Computed properties of RbLiCuBr4 (I-4m2)

This crystal was built from RbKCuBr4 (I-4m2; itself a randomly generated crystal) by replacing K by Na, then replacing Na by Li.

The geometry is from PBEsol (420 eV cutoff) under symmetry constraints. Values from the machine-learned potential PET-OMat-S follow a separate relaxation.

Computing times, on virtual CPUs of a shared Intel Xeon (Granite Rapids) server
Method | k-points | Work | Runs | Total CPU time
PBEsol | 7×7×7 | 3 cells of 7 atoms, relaxed | 18 | 13 min
r2SCAN | 7×7×7 | 3 cells of 7 atoms, fixed geometry | 12 | 14 min
PET-OMat-S | n/a | 3 cells of 7 atoms, relaxed, some with phonons and elastic constants | 46 | under 20 s
This crystal was computed as one of a series. A total includes any relaxation, mostly from another method's geometry, and further runs for band edges, spin states, other properties or references, whose cells and meshes can differ.

A machine-learned potential finds that this structure, once disturbed, distorts and gains at least 48 meV per atom. The formation energy's elemental references include the Br2 molecule. The density of states is a broadened average over interpolated bands, and can be 20% or more from the value at the Fermi level itself.

Formation energy (eV/atom): PBEsol gives −1.032, PET-OMat-S gives −1.068
Volume per atom (Å³): PBEsol gives 34.09, PET-OMat-S gives 36.49
Bulk modulus (GPa): PET-OMat-S gives 12
Density of states at E_F (states/eV per atom): PBEsol gives 0.40

It has no band gap in PBEsol, and the states at the Fermi level are mainly Br p and Cu d.

At 0 K, PET-OMat-S finds it unstable, with imaginary vibration at the zone centre (down to 31i cm⁻¹).

The crystal is tetragonal (I-4m2). Its primitive cell in extended XYZ format, in Å:
7
Lattice="-3.5366 3.5366 4.7693 3.5366 -3.5366 4.7693 3.5366 3.5366 -4.7693" pbc="T T T"
Li 0 0 4.769
Cu 0 0 0
Br 1.699 1.699 0
Br 1.837 1.837 4.769
Br -1.837 1.837 4.769
Br 1.837 -1.837 4.769
Rb 3.537 0 2.385